Relaxed surfaces of As2AlGa (I-42d)

Miller indices refer to the conventional cell with roughly a = 5.7 Å, c = 11.3 Å. A slab's termination, or an adsorbate's site, needn't be the most stable one. Unless it was free, the lattice is the bulk crystal's, which may come from another functional.

A (110) slab (6 Al, 12 As and 6 Ga atoms), relaxed in r2SCAN:
24
Lattice="6.9496 0 0 -2.3205 6.5507 0 0 0 23.9675" pbc="T T F"
As -0.064 2.5 6.744
As 2.263 5.77 6.744
Ga 6.69 0.187 7.428
Al 2.05 3.462 7.445
Ga -1.071 3.216 8.884
Al 1.247 6.482 8.871
As 3.56 2.39 9.001
As -1.073 5.674 8.998
As 0.063 2.409 10.945
As 2.378 5.687 10.936
Ga 2.388 3.222 11.024
Al -2.245 6.498 11.018
Al -1.084 3.222 12.95
Ga 1.228 6.497 12.943
As 3.539 2.412 13.031
As -1.097 5.684 13.022
As 0.087 2.399 14.969
As 2.4 5.665 14.966
Al 2.407 3.207 15.096
Ga -2.231 6.491 15.084
Al 3.21 0.187 16.522
Ga 5.53 3.462 16.539
As 3.423 2.494 17.223
As -1.224 5.775 17.224

A (102) slab (12 Al, 24 As and 12 Ga atoms), relaxed in r2SCAN:
48
Lattice="5.6718 0 0 0 16.0476 0 0 0 23.9707" pbc="T T F"
As 1.337 4.005 6.75
As 1.339 8.024 6.742
As 1.357 12.042 6.749
As 1.359 0 6.756
Ga 2.519 2.011 7.441
Al 2.508 6.02 7.422
Al 2.509 10.024 7.43
Ga 2.521 14.041 7.45
Al 0.109 0.002 8.882
Ga 0.106 4.016 8.892
Ga 0.111 8.024 8.886
Al 0.115 12.033 8.872
As 4.361 2.008 9.011
As 4.351 6.02 8.994
As 4.36 10.029 8.988
As 4.371 14.041 9.008
As 1.497 0.003 10.941
As 1.498 8.024 10.949
As 1.494 12.037 10.937
Al 2.927 2.007 11.027
As 1.5 4.013 10.952
Al 2.927 6.019 11.019
Ga 2.926 10.032 11.015
Ga 2.926 14.043 11.024
Ga 0.091 0.003 12.947
Al 0.092 12.038 12.944
As 4.33 2.009 13.033
Ga 0.09 4.014 12.956
As 4.334 6.022 13.022
Al 0.091 8.027 12.952
As 4.336 10.032 13.019
As 4.333 14.043 13.029
As 1.535 0.005 14.963
As 1.525 4.016 14.982
As 1.515 8.026 14.977
As 1.525 12.037 14.959
Al 2.951 2.013 15.098
Ga 2.947 6.021 15.085
Ga 2.942 10.029 15.079
Al 2.945 14.044 15.089
Ga 5.357 0.005 16.52
Al 5.345 4.022 16.541
Al 5.344 8.026 16.548
Ga 5.355 12.034 16.53
As 4.193 2.004 17.222
As 4.175 6.022 17.228
As 4.173 10.04 17.221
As 4.195 14.046 17.215

A (211) slab (10 Al, 20 As and 10 Ga atoms), relaxed in r2SCAN with the first 14 atoms held:
40
Lattice="6.9496 0 0 0.006 10.613 0 0 0 26.0073" pbc="T T F"
As 4.639 9.856 10.992
Al 5.795 5.307 11.302
As 3.48 6.065 11.611
Al 4.635 1.517 11.921
As 2.319 2.274 12.231
Ga 3.481 8.34 12.54
As 1.164 9.098 12.85
Ga 2.321 4.549 13.159
As 0.004 5.308 13.468
Al 1.16 0.759 13.778
As 5.794 1.517 14.086
Al 0.006 7.582 14.396
As 4.64 8.339 14.706
Ga 5.795 3.792 15.015
As 4.435 0.795 7.054
As 3.308 7.545 7.665
Al 6.352 10.158 7.712
Ga 5.634 7.77 8.037
As 2.178 3.821 8.296
Ga 4.263 2.678 8.518
Al 3.453 9.781 8.697
As 1.202 0.044 9.216
Al 2.426 6.026 9.358
As 0.07 6.77 9.785
Ga 1.208 2.377 10
As 5.807 3.038 10.384
Ga 0.022 9.066 10.701
As 3.499 4.599 15.254
Ga 4.685 10.594 15.685
As 2.366 0.833 16.002
Al 3.523 6.783 16.334
As 1.139 7.642 16.647
Al 2.541 3.15 16.917
As 0.198 3.791 17.132
Ga 0.77 10.033 17.136
Ga 6.537 6.049 17.667
As 5.57 10.573 18.041
Al 5.513 2.398 18.171
As 4.369 6.184 18.642
As 3.714 3.771 19.02

A (101) slab (12 Al, 24 As and 12 Ga atoms), relaxed in r2SCAN:
48
Lattice="5.6718 0 0 0 12.6892 0 0 0 29.1611" pbc="T T F"
As 2.066 10.173 7.195
As 1.461 5.776 7.929
Ga 4.529 1.747 8.084
Ga 2.627 7.949 8.114
As 3.923 11.751 8.147
Al 0.153 10.281 8.874
Al 2.687 3.869 8.965
As 1.279 1.842 9.352
As 4.52 8.275 9.562
Al 0.182 6.264 10.002
Al 2.774 12.654 10.16
As 4.334 4.42 10.709
As 1.411 10.801 10.907
Ga 0.06 2.509 11.395
Ga 2.934 8.906 11.42
As 4.267 0.64 12.034
As 1.494 6.968 11.982
Ga 2.91 5.079 12.624
Ga 0.002 11.441 12.769
As 1.477 3.182 13.291
As 4.283 9.522 13.366
Al 0.051 7.606 13.887
Al 2.885 1.285 13.958
As 4.31 5.695 14.531
As 1.474 12.081 14.63
Al 0.049 3.802 15.203
Al 2.887 10.17 15.274
As 1.447 8.254 15.795
As 4.312 1.904 15.87
Ga 2.837 6.336 16.392
Ga 0.074 0.008 16.537
As 1.431 4.447 17.127
As 4.33 10.808 17.179
Ga 0.099 8.87 17.741
Ga 2.896 2.578 17.766
As 4.247 6.975 18.254
As 1.498 0.667 18.452
Al 5.61 5.122 19.001
Al 3.018 11.512 19.159
As 1.684 9.501 19.6
As 4.115 3.245 19.809
Al 5.523 1.218 20.197
Al 2.989 7.495 20.288
As 1.087 6.025 21.014
Ga 5.463 9.827 21.047
Ga 1.693 3.34 21.077
As 4.297 12 21.232
As 4.902 7.603 21.966
